Relaxed structures: amorphous SiO2/HfO2 with an oxide layer of 75% B and 25% Ta

Each slab has the added oxide between SiO2 below and HfO2 above. Learned potentials melted, quenched and relaxed it. DFT then relaxed only its middle, for up to 12 steps.

A slab (B6Hf24O110Si24Ta2), relaxed in r2SCAN:
166
Lattice="10.5 0 0 0 10.5 0 0 0 29" pbc="T T F"
O 0.204 5.249 5.441
O 2.096 7.242 5.575
O 9.776 2.42 5.696
O 7.091 1.838 5.842
O 10 7.893 5.797
O 7.37 8.236 5.78
O 4.869 7.239 5.911
O 8.949 10.359 5.905
Si 0.604 6.722 6.062
Si 8.625 1.405 6.328
Si 10.411 3.842 6.278
O 4.255 3.054 6.447
Si 3.409 7.758 6.419
Si 8.78 8.806 6.378
O 3.461 9.398 6.444
Si 6.324 7.329 6.632
Si 5.748 2.313 6.729
O 7.015 5.874 6.822
O 1.421 3.504 6.861
O 9.135 4.276 7.191
O 5.224 0.851 7.25
O 2.651 1.291 7.437
Si 2.862 2.906 7.368
Si 3.783 0.12 7.475
O 6.499 3.457 7.601
Si 7.624 4.631 7.645
O 0.657 6.54 7.679
O 3.221 7.095 7.898
O 8.755 1.414 7.971
O 8.639 8.682 8.027
O 6.136 8.044 8.096
Si 1.826 6.92 8.721
O 3.176 3.6 8.826
O 3.758 9.966 8.936
Si 7.291 8.768 8.986
O 7.843 4.937 9.209
O 7.026 10.352 9.234
Si 8.039 1.105 9.417
O 1.688 5.434 9.829
O 7.149 2.386 9.884
O 0.95 2.704 9.859
Si 2.128 3.838 9.993
O 1.413 7.726 9.999
O 7.528 7.947 10.322
Si 7.572 3.873 10.399
Si 3.709 10.388 10.583
O 8.995 0.685 10.687
O 2.241 0.557 10.978
O 9.859 6.878 11.025
O 8.959 3.608 11.131
O 4.757 0.97 11.242
Si 0.885 6.35 11.161
Si 1.566 2.002 11.259
O 6.432 4.55 11.31
O 2.706 3.226 11.384
O 3.934 8.993 11.374
Si 8.545 7.616 11.542
O 6.769 10.464 11.864
O 0.486 4.905 12.028
O 5.056 6.691 12.032
Si 8.373 0.023 12.071
B 5.892 1.003 12.052
O 2.11 6.734 12.163
O 8.931 9.025 12.235
Si 10.027 3.653 12.328
O 0.425 2.261 12.377
Si 6.335 5.758 12.38
O 7.705 6.607 12.478
Si 4.471 8.092 12.596
O 6.226 1.954 12.996
B 1.982 7.521 13.25
O 8.627 0.871 13.443
O 9.018 3.626 13.648
O 0.757 7.971 13.55
O 5.497 8.731 13.648
O 6.188 5.033 13.814
O 3.235 7.914 13.757
O 3.528 4.48 14.235
Ta 7.763 2.357 14.267
B 0.143 8.734 14.517
O 9.377 8.284 14.847
O 0.745 9.782 15.07
Si 2.256 4.589 15.263
Ta 5.075 4.684 15.295
O 1.594 6.046 15.307
O 6.202 3.102 15.456
O 1.468 3.237 15.453
Hf 4.665 8.539 15.466
O 3.363 10.253 15.523
O 5.259 6.524 15.757
B 8.566 8.683 15.846
B 4.353 0.558 16.043
O 8.332 2.147 16.027
O 7.311 8.129 16.001
O 5.599 10.403 15.956
O 3.215 4.672 16.722
O 4.026 1.662 16.759
O 3.013 8.047 16.831
O 8.869 9.609 16.835
Hf 1.666 9.905 16.809
O 0.965 1.139 17.255
O 5.665 4.643 17.27
Hf 1.583 6.552 17.306
O 0.507 8.213 17.27
O 0.556 4.76 17.393
O 5.422 8.367 17.448
Hf 1.59 2.904 17.499
Hf 7.096 3.035 17.482
Hf 6.704 6.626 17.495
Hf 6.952 9.827 17.674
O 8.073 4.999 17.754
O 6.357 1.258 17.883
O 3.18 10.138 18.45
O 7.773 7.93 18.55
Hf 4.479 1.301 18.769
O 3.144 2.967 18.833
Hf 4.21 4.722 18.783
Hf 3.992 8.334 18.821
Hf 9.701 8.643 18.791
Hf 9.73 4.676 18.858
O 2.949 6.431 18.851
O 8.513 2.513 19.012
O 8.424 0.059 19.165
O 5.525 6.45 19.187
O 0.035 6.577 19.19
O 0.473 3.149 19.291
O 5.628 3.16 19.275
O 5.537 9.947 19.329
O 0.511 9.928 19.358
B 8.812 1.293 19.584
O 4.335 1.302 20.913
O 9.586 1.303 20.912
O 4.335 4.802 20.915
O 9.586 4.801 20.909
O 4.335 8.301 20.911
O 9.585 8.307 20.911
O 1.614 1.306 21.106
O 6.864 1.3 21.112
O 1.614 4.805 21.108
O 6.862 4.798 21.108
O 1.613 8.307 21.104
O 6.863 8.303 21.11
Hf 5.748 3.049 21.398
Hf 0.5 3.055 21.395
Hf 0.499 6.557 21.392
Hf 5.749 6.551 21.397
Hf 0.496 10.056 21.392
Hf 5.749 10.052 21.398
Hf 3.083 1.303 22.498
Hf 8.336 1.301 22.5
Hf 3.085 4.804 22.499
Hf 8.336 4.8 22.495
Hf 3.083 8.305 22.495
Hf 8.336 8.304 22.498
O 1.938 3.056 22.924
O 4.38 3.052 22.872
O 7.189 3.052 22.925
O 9.631 3.055 22.868
O 1.939 6.557 22.919
O 4.382 6.556 22.871
O 7.191 6.551 22.92
O 9.632 6.556 22.865
O 1.932 10.056 22.922
O 4.374 10.052 22.865
O 7.184 10.052 22.93
O 9.627 10.056 22.867

A slab (B6Hf24O110Si24Ta2), relaxed in r2SCAN:
166
Lattice="10.5 0 0 0 10.5 0 0 0 29" pbc="T T F"
O 7.592 0.254 5.363
O 5.003 0.852 5.354
O 8.409 8.034 5.369
O 2.281 0.068 5.64
O 10.147 10.115 5.589
O 7.334 5.437 5.741
O 4.732 4.597 5.803
O 6.743 2.852 5.909
Si 8.635 9.6 5.891
Si 6.46 1.243 6.024
O 3.147 2.494 6.107
O 2.041 4.934 6.077
Si 3.574 0.929 6.152
O 9.927 5.965 6.174
Si 8.407 6.592 6.199
Si 6.264 4.363 6.359
Si 3.355 4.049 6.492
Si 0.918 10.482 6.538
Si 0.693 5.272 6.945
O 0.814 1.424 7.261
O 8.428 9.501 7.5
O 3.861 0.274 7.628
O 6.341 0.931 7.616
O 0.218 3.897 7.61
O 7.872 6.981 7.691
O 0.94 9.397 7.742
O 5.873 8.886 7.807
O 6.105 4.55 7.991
O 3.555 4.084 8.118
O 1.153 6.205 8.172
Si 7.405 8.448 8.196
Si 5.293 10.36 8.269
Si 0.314 2.493 8.351
O 9.287 2.164 8.744
Si 4.897 4.13 9.031
Si 1.348 9.142 9.243
Si 1.083 6.821 9.624
O 2.321 7.877 9.587
O 10.442 8.103 9.66
O 1.141 2.589 9.772
O 5.003 2.742 9.792
O 7.845 8.425 9.761
O 5.258 0.084 9.851
Si 8.798 1.476 10.137
O 4.663 5.364 10.098
O 1.853 10.382 10.07
O 9.248 10.442 10.056
O 7.253 1.721 10.409
Si 5.675 1.49 10.565
Si 9.193 8.945 10.698
O 0.892 5.868 10.85
O 9.616 2.146 11.364
Si 0.711 2.404 11.361
Si 5.026 5.777 11.609
O 0.248 9.307 11.743
Si 1.605 10.146 11.715
O 6.469 5.015 11.973
O 4.627 7.277 12.015
O 1.516 1.223 12.15
O 5.16 1.466 12.069
O 8.498 8.546 12.13
O 0.918 3.733 12.245
O 2.89 9.341 12.302
Si 0.751 5.324 12.373
O 4.436 4.723 12.803
O 7.582 0.084 12.906
B 5.795 4.225 12.903
O 9.81 5.847 12.928
Si 4.076 8.489 13.018
B 8.406 9.523 13.09
O 1.995 5.802 13.285
O 5.285 9.452 13.512
O 6.247 3.271 13.732
Hf 6.008 0.941 13.75
Si 8.995 5.838 14.331
O 9.115 9.451 14.288
O 7.341 5.905 14.383
O 3.186 3.204 14.46
O 3.655 7.914 14.491
Ta 3.125 5.014 14.641
O 9.214 4.344 14.93
O 1.689 10.347 14.911
O 7.858 1.681 14.973
O 4.457 0.686 15.137
O 4.889 5.459 15.377
O 9.573 6.883 15.396
Hf 2.63 1.57 15.522
O 0.757 2.267 15.562
O 1.06 8.141 15.622
Ta 8.42 0.029 15.737
Hf 7.23 3.509 15.671
Si 6.308 6.231 15.661
B 1.823 9.283 15.701
Hf 4.773 9.175 15.758
O 6.677 10.108 15.833
O 1.788 4.928 15.919
O 6.127 7.743 15.907
B 10.244 7.971 15.881
Hf 0.035 3.804 16.373
O 5.657 2.928 16.603
O 2.818 9.382 16.712
O 9.614 8.814 16.786
O 7.097 5.422 16.854
O 8.546 3.178 17.123
O 9.06 0.578 17.408
O 3.058 2.096 17.404
O 4.908 8.956 17.932
O 10.461 5.238 18.038
O 0.228 2.805 18.248
Hf 5.037 2.49 18.429
O 6.531 1.248 18.72
Hf 10.123 9.522 18.703
O 1.257 0.19 18.786
B 5.118 7.882 18.785
O 1.358 8.095 18.818
Hf 2.962 9.443 18.846
Hf 8.247 2.06 18.857
O 6.202 7.085 18.893
B 10.443 4.025 18.972
Hf 7.404 5.529 18.968
O 6.435 3.92 19.112
Hf 2.07 2.308 19.204
O 3.722 0.746 19.518
O 3.674 3.602 19.475
Hf 0.767 6.334 19.528
O 9.083 4.053 19.569
O 9.517 7.438 19.565
O 3.968 7.688 19.56
O 9.21 0.492 19.709
O 1.035 4.211 19.853
O 2.506 2.311 21.216
O 7.754 2.315 21.227
O 2.503 5.815 21.22
O 7.75 5.817 21.233
O 2.501 9.306 21.216
O 7.749 9.31 21.229
O 5.035 2.311 21.417
O 10.282 2.313 21.421
O 5.033 5.811 21.414
O 10.279 5.812 21.421
O 5.03 9.308 21.422
O 10.278 9.308 21.425
Hf 3.921 0.559 21.699
Hf 9.169 0.56 21.71
Hf 3.919 4.06 21.698
Hf 9.167 4.061 21.713
Hf 3.916 7.559 21.701
Hf 9.163 7.561 21.715
Hf 1.259 2.309 22.804
Hf 6.504 2.309 22.81
Hf 1.254 5.809 22.806
Hf 6.499 5.81 22.814
Hf 1.258 9.306 22.805
Hf 6.503 9.308 22.814
O 0.112 0.56 23.233
O 2.552 0.557 23.169
O 5.357 0.561 23.233
O 7.799 0.562 23.181
O 0.111 4.063 23.235
O 2.553 4.056 23.173
O 5.356 4.062 23.23
O 7.799 4.057 23.188
O 0.11 7.557 23.237
O 2.552 7.562 23.18
O 5.356 7.556 23.233
O 7.799 7.564 23.193

A slab (B6Hf24O110Si24Ta2), relaxed in r2SCAN:
166
Lattice="10.5 0 0 0 10.5 0 0 0 29" pbc="T T F"
O 1.678 7.81 5.132
O 2.26 10.498 5.365
O 1.025 2.388 5.574
O 1.518 5.007 5.63
O 9.948 6.637 5.597
O 4.038 8.484 5.784
O 7.526 5.428 5.903
Si 1.042 6.544 5.913
Si 2.509 8.99 5.89
Si 2.102 1.363 6.24
O 3.497 2.172 6.23
O 5.747 3.474 6.305
Si 0.705 3.779 6.349
O 9.637 4.157 6.323
O 5.216 6.1 6.265
O 5.687 0.768 6.39
Si 9.001 5.64 6.452
Si 4.978 2.168 6.844
Si 6.244 4.941 6.75
Si 4.938 7.596 6.793
O 6.199 8.6 7.065
O 2.074 9.091 7.443
O 1.365 6.654 7.513
Si 6.011 10.142 7.531
O 1.629 1.094 7.788
O 8.922 6.267 7.943
O 0.963 3.523 7.952
O 7.383 0.137 8.199
O 9.574 1.588 8.248
O 4.189 7.248 8.161
O 6.573 4.87 8.358
Si 1.471 7.997 8.438
O 4.911 2.234 8.487
Si 0.591 2.062 8.592
O 4.709 10.22 8.557
O 10.448 8.305 8.865
Si 8.236 1.189 9.067
Si 9.521 6.991 9.224
O 7.552 2.644 9.33
Si 4.673 0.991 9.576
Si 6.848 4.032 9.728
Si 4.122 7.31 9.771
O 2.42 7.941 9.865
O 0.026 5.942 9.977
O 0.68 2.307 10.169
O 8.358 7.449 10.221
O 3.268 0.854 10.365
O 5.23 8.191 10.449
O 8.392 0.406 10.481
O 3.878 5.898 10.455
O 5.493 3.827 10.58
O 5.849 0.914 10.666
O 7.796 4.932 10.672
O 2.936 3.55 10.814
Si 4.178 4.495 11.205
B 1.773 8.226 11.251
Si 1.521 3.027 11.353
Si 7.926 6.385 11.403
Si 7.105 0.253 11.494
Si 0.231 5.857 11.591
O 1.805 9.513 11.609
Si 2.655 0.441 11.816
O 1.246 7.163 11.872
B 5.779 8.133 11.857
O 0.787 4.37 11.967
O 6.58 6.909 12.059
O 6.658 9.302 12.073
O 1.773 1.724 12.321
O 9.308 6.191 12.3
O 4.619 8.129 12.729
O 7.517 1.007 12.847
O 4.261 4.602 12.791
O 3.786 0.128 12.896
Si 4.138 9.272 13.768
Si 4.245 5.183 14.309
O 3.101 6.306 14.38
Hf 6.951 0.159 14.531
O 5.771 5.665 14.628
O 2.766 8.893 14.564
O 5.296 9.584 14.823
O 5.874 1.802 14.915
O 8.088 5.711 15.272
O 3.969 3.956 15.357
B 6.795 6.016 15.413
O 0.484 6.99 15.609
Ta 2.262 7.455 15.747
O 7.62 8.64 15.696
O 3.28 1.018 15.848
O 8.137 0.69 15.944
Ta 4.579 2.293 16.076
O 0.085 9.93 16.255
Hf 9.548 5.95 16.62
O 6.444 6.774 16.628
B 6.74 8.161 16.633
O 0.953 2.249 16.74
Hf 1.666 0.387 16.849
O 0.361 4.544 16.937
O 3.127 6.266 16.864
Hf 8.846 9.76 17.024
B 1.144 3.481 17.223
O 2.286 8.816 17.308
O 6.407 8.903 17.721
O 5.23 1.978 17.774
O 9.292 7.517 17.929
O 8.323 4.833 17.973
O 2.206 3.684 18.159
O 5.178 4.472 18.237
Hf 6.6 5.771 18.641
O 8.711 0.274 18.711
Hf 3.287 5.58 18.691
O 1.802 0.532 18.831
O 4.87 6.884 19.111
O 2.011 6.901 19.359
Hf 2.002 8.86 19.38
B 7.696 0.679 19.48
O 7.373 2.02 19.643
Hf 5.347 2.909 19.636
Hf 8.966 3.635 19.601
O 0.057 2.565 19.742
Hf 5.618 8.657 19.651
Hf 2.082 2.419 19.817
O 7.35 7.308 19.861
Hf 9.383 7.316 19.969
O 0.095 8.939 20.046
O 3.894 1.713 20.118
O 10.07 5.328 20.058
O 3.806 9.425 20.079
O 6.944 10.197 20.147
O 3.589 4.274 20.24
O 7.027 4.51 20.191
O 1.886 3.306 21.818
O 5.388 3.307 21.82
O 8.888 3.308 21.822
O 1.887 8.556 21.807
O 5.385 8.559 21.808
O 8.888 8.562 21.806
O 1.887 0.583 22.002
O 5.387 0.583 22.005
O 8.887 0.587 22.003
O 1.887 5.83 22.013
O 5.388 5.831 22.011
O 8.888 5.833 22.002
Hf 0.136 4.716 22.302
Hf 3.637 4.716 22.303
Hf 7.138 4.716 22.303
Hf 0.136 9.968 22.289
Hf 3.636 9.967 22.288
Hf 7.137 9.97 22.288
Hf 1.887 2.049 23.398
Hf 5.387 2.049 23.4
Hf 8.887 2.049 23.401
Hf 1.887 7.305 23.394
Hf 5.388 7.305 23.394
Hf 8.888 7.304 23.389
O 0.137 0.899 23.82
O 3.635 0.9 23.818
O 7.137 0.9 23.822
O 0.138 3.342 23.774
O 3.636 3.342 23.773
O 7.136 3.342 23.776
O 0.132 6.155 23.824
O 3.638 6.155 23.826
O 7.141 6.156 23.823
O 0.136 8.595 23.76
O 3.635 8.596 23.761
O 7.134 8.595 23.757

A slab (B6Hf24O110Si24Ta2), relaxed in r2SCAN:
166
Lattice="10.5 0 0 0 10.5 0 0 0 29" pbc="T T F"
O 5.72 2.302 5.321
O 0.426 2.668 5.256
O 3.056 2.138 5.378
O 8.345 2.953 5.409
O 6.562 4.777 5.887
Si 6.883 3.196 6.016
Si 9.728 3.36 6.117
Si 4.426 1.811 6.169
Si 1.737 2.535 6.212
O 10.031 4.957 6.242
O 4.343 6.039 6.211
O 3.531 8.483 6.289
O 1.696 6.511 6.39
O 4.562 0.267 6.546
Si 3.181 6.99 6.791
Si 5.746 5.693 6.936
O 1.871 3.975 6.98
Si 0.891 5.282 7.082
O 1.403 1.349 7.288
O 6.633 6.939 7.424
Si 4.098 9.515 7.412
O 4.299 2.592 7.592
O 6.863 2.815 7.611
O 9.836 2.84 7.671
O 9.449 0.381 8.146
Si 0.095 1.511 8.244
O 5.412 4.876 8.297
O 5.341 8.984 8.301
Si 5.512 3.273 8.411
O 3.284 7.019 8.426
O 7.892 8.933 8.473
O 0.522 5.616 8.62
Si 6.588 8.017 8.628
O 2.936 9.624 8.564
Si 8.565 10.107 9.325
Si 2.704 8.229 9.384
O 9.131 6.959 9.632
O 1.146 7.917 9.7
O 0.518 1.746 9.753
Si 0.189 6.618 9.812
O 5.924 2.999 9.95
O 7.332 0.383 10.083
O 6.586 7.315 10.082
O 7.62 4.96 10.299
Si 7.894 6.511 10.566
O 9.418 9.534 10.597
O 3.493 8.327 10.757
O 4.861 0.936 10.858
Si 7.029 3.621 10.955
Si 6.271 0.254 11.305
Si 0.997 1.616 11.267
O 8.384 2.736 11.275
O 0.316 5.901 11.282
O 2.548 1.934 11.366
O 5.846 9.219 11.685
O 0.832 0.14 11.854
Si 4.298 8.858 12.04
Si 3.806 1.216 12.063
B 9.397 3.224 12.057
O 8.408 6.723 12.105
Si 10.022 9.754 12.094
O 0.11 2.631 12.151
O 6.277 3.937 12.331
Si 9.747 5.861 12.512
O 6.647 0.962 12.704
O 3.604 10.203 12.681
O 9.233 4.373 12.789
O 0.11 8.403 12.798
O 4.266 7.58 13.009
O 4.265 2.321 13.146
O 8.995 10.348 13.142
Si 5.242 3.548 13.492
O 4.373 4.91 13.711
O 10.428 6.406 13.919
B 0.109 7.786 13.992
Si 4.258 6.462 14.134
Hf 7.748 0.766 14.349
O 1.043 3.895 14.749
O 1.632 1.117 14.756
O 8.966 2.202 14.779
O 6.054 3.106 14.819
O 2.769 6.523 14.826
O 5.489 6.847 15.11
O 0.306 8.379 15.223
Hf 0.21 2.278 15.561
Ta 1.573 5.373 15.687
O 8.264 9.94 15.828
B 1.927 0.427 15.876
O 3.094 10.273 16.081
O 6.614 0.945 16.344
B 0.276 7.776 16.456
O 0.139 6.38 16.555
O 7.729 5.554 16.712
B 7.566 0.025 16.83
Hf 5.916 2.884 16.774
Ta 6.143 6.501 16.836
O 0.915 0.578 16.87
O 2.54 4.754 17.05
O 5.179 4.782 16.951
O 3.955 8.324 17.137
B 3.693 9.667 17.149
O 10.419 3.321 17.296
O 7.037 8.055 17.384
O 4.158 2.563 17.646
O 0.528 8.398 17.642
O 7.612 3.131 17.869
Hf 9.079 4.87 18.085
O 7.864 10.425 18.183
O 3.951 10.273 18.366
O 5.225 6.552 18.636
Hf 3.957 4.871 18.685
Hf 0.669 10.319 18.812
O 0.454 5.164 18.926
O 8.956 6.711 18.995
Hf 7.759 8.461 19.144
O 9.866 1.282 19.238
Hf 0.689 2.991 19.245
O 2.68 6.56 19.225
Hf 4.046 8.199 19.18
O 1.95 1.3 19.295
Hf 4.093 1.722 19.404
Hf 7.851 1.846 19.378
Hf 0.673 7.095 19.371
O 5.99 1.247 19.548
O 5.345 3.859 19.721
O 2.059 8.994 19.74
O 2.543 3.72 19.77
O 9.181 3.66 19.787
O 5.884 8.886 19.824
O 9.637 9.107 19.767
O 0.585 2.53 21.408
O 4.087 2.53 21.405
O 7.595 2.528 21.409
O 0.585 7.781 21.398
O 4.086 7.782 21.398
O 7.59 7.777 21.4
O 0.583 5.055 21.6
O 4.085 5.054 21.602
O 7.587 5.054 21.601
O 0.585 10.308 21.592
O 4.089 10.308 21.594
O 7.588 10.305 21.59
Hf 2.333 3.941 21.891
Hf 5.836 3.942 21.892
Hf 9.335 3.937 21.895
Hf 2.335 9.194 21.878
Hf 5.837 9.191 21.882
Hf 9.336 9.188 21.878
Hf 0.585 1.273 22.988
Hf 4.088 1.277 22.987
Hf 7.589 1.27 22.988
Hf 0.584 6.529 22.984
Hf 4.083 6.53 22.985
Hf 7.586 6.527 22.987
O 2.336 0.126 23.407
O 5.84 0.126 23.41
O 9.334 0.121 23.408
O 2.337 2.567 23.362
O 5.835 2.568 23.362
O 9.336 2.565 23.37
O 2.333 5.38 23.415
O 5.835 5.382 23.414
O 9.333 5.378 23.418
O 2.332 7.821 23.351
O 5.832 7.822 23.357
O 9.336 7.82 23.356

A slab (B6Hf24O110Si24Ta2), relaxed in r2SCAN:
166
Lattice="10.5 0 0 0 10.5 0 0 0 29" pbc="T T F"
O 8.34 2.939 5.204
O 9.342 5.638 5.443
O 2.795 9.296 5.634
O 4.373 0.968 5.792
O 0.444 3.66 5.802
O 0.24 7.899 5.768
Si 9.357 4.074 5.89
O 2.63 5.498 5.909
O 7.881 7.636 6.165
O 5.598 9.187 6.214
O 5.832 3.13 6.332
Si 9.432 7.019 6.311
Si 4.148 9.952 6.34
O 2.979 3.093 6.409
Si 1.805 4.212 6.534
O 5.072 6.774 6.502
Si 1.552 8.604 6.507
Si 4.413 2.364 6.64
Si 7.42 2.819 6.612
Si 6.339 7.835 6.779
Si 3.541 6.37 6.957
O 8.438 3.956 7.288
O 2.469 7.542 7.372
O 0.802 9.751 7.371
O 7.462 1.465 7.546
O 9.897 6.681 7.851
O 3.784 10.035 7.932
O 1.189 4.68 7.991
O 4.423 2.023 8.229
O 3.766 5.393 8.232
O 6.7 7.83 8.356
Si 0.62 0.262 8.61
O 9.77 1.144 8.596
O 1.883 1.278 8.61
Si 3.447 0.871 8.794
O 6.265 5.111 8.94
Si 0.252 5.694 8.852
Si 8.202 1.289 9
Si 4.709 5.222 9.508
Si 6.566 6.667 9.479
O 0.948 6.898 9.729
O 1.05 9.644 9.78
O 9.821 4.962 9.984
O 8.05 10.443 9.952
O 7.852 2.459 10.063
O 5.089 6.669 10.247
O 3.828 0.735 10.327
O 7.909 6.754 10.332
O 4.02 4.073 10.383
Si 0.715 8.262 10.592
Si 8.785 5.605 11.071
O 9.704 8.627 11.093
O 1.705 2.871 11.284
Si 8.96 10.06 11.279
B 3.351 0.091 11.418
O 10.14 0.746 11.433
O 7.612 4.525 11.548
Si 7.567 2.876 11.608
Si 2.958 3.881 11.616
O 2.435 5.383 11.917
O 1.588 7.929 11.924
O 4.122 9.6 11.918
O 2.168 0.413 12.001
Si 1.009 1.52 11.979
O 6.037 2.544 12.06
O 7.917 9.854 12.525
O 9.218 5.984 12.561
O 8.612 2.452 12.749
O 3.917 3.328 12.812
B 5.291 3.445 12.789
Si 2.288 6.739 12.791
O 7.116 7.362 13.207
O 3.705 7.389 13.292
Si 4.028 8.981 13.403
O 0.682 2.028 13.468
O 5.922 4.468 13.454
Si 7.172 8.916 13.642
Ta 7.51 5.525 13.689
O 5.546 9.295 14.001
O 1.457 6.263 14.092
O 2.95 9.746 14.316
Ta 9.698 2.72 14.429
O 8.72 4.351 14.577
O 7.667 9.209 15.137
O 9.041 1.321 15.378
O 6.879 5.952 15.45
B 1.397 6.471 15.442
O 0.49 3.235 15.838
O 1.37 7.736 15.954
Hf 2.263 9.446 16.119
O 4.79 5.085 16.308
O 1.359 5.4 16.29
Hf 6.037 9.677 16.262
B 6.128 5.322 16.398
O 4.713 0.729 16.479
B 1.358 4.049 16.492
O 4.191 8.591 16.491
O 0.711 0.01 17.015
O 7.298 0.369 17.393
Hf 9.292 1.016 17.363
O 2.213 3.554 17.517
O 8.583 2.837 17.716
O 6.687 5.02 17.657
O 6.34 8.447 17.926
O 2.997 6.589 18.017
O 8.962 7.302 18.023
O 2.856 9.974 18.069
Hf 4.272 4.939 18.237
Hf 4.192 1.207 18.292
B 9.657 8.36 18.448
Hf 4.257 8.21 18.474
O 9.279 9.716 18.554
O 5.172 2.994 18.654
O 0.162 1.573 19.02
O 0.462 8.24 18.958
Hf 7.259 3.209 19.05
O 5.236 6.476 19.138
Hf 7.317 6.616 19.052
Hf 1.203 10.31 19.179
O 5.152 10.286 19.189
O 0.351 4.943 19.278
Hf 7.167 10.03 19.315
Hf 1.286 3.246 19.409
Hf 1.555 6.518 19.413
O 2.643 1.443 19.722
O 7.843 1.382 19.838
O 2.87 4.74 19.856
O 7.972 4.879 19.866
O 2.828 8.276 19.946
O 7.835 8.299 20.019
O 1.531 3.105 21.518
O 6.782 3.104 21.508
O 1.532 6.604 21.519
O 6.783 6.604 21.508
O 1.531 10.106 21.519
O 6.782 10.105 21.509
O 4.057 3.1 21.713
O 9.309 3.101 21.708
O 4.057 6.599 21.712
O 9.31 6.602 21.706
O 4.056 10.1 21.713
O 9.308 10.1 21.71
Hf 2.943 1.351 22.005
Hf 8.196 1.351 21.993
Hf 2.943 4.85 22.005
Hf 8.196 4.851 21.993
Hf 2.945 8.35 22.003
Hf 8.196 8.35 21.993
Hf 0.279 3.1 23.101
Hf 5.533 3.099 23.095
Hf 0.278 6.6 23.1
Hf 5.532 6.599 23.094
Hf 0.279 10.099 23.101
Hf 5.533 10.099 23.095
O 4.386 1.349 23.526
O 1.573 1.353 23.477
O 6.826 1.353 23.465
O 9.632 1.35 23.521
O 4.386 4.85 23.526
O 1.573 4.85 23.476
O 6.825 4.852 23.463
O 9.631 4.851 23.522
O 4.385 8.349 23.526
O 9.631 8.349 23.523
O 1.573 8.352 23.475
O 6.825 8.352 23.463
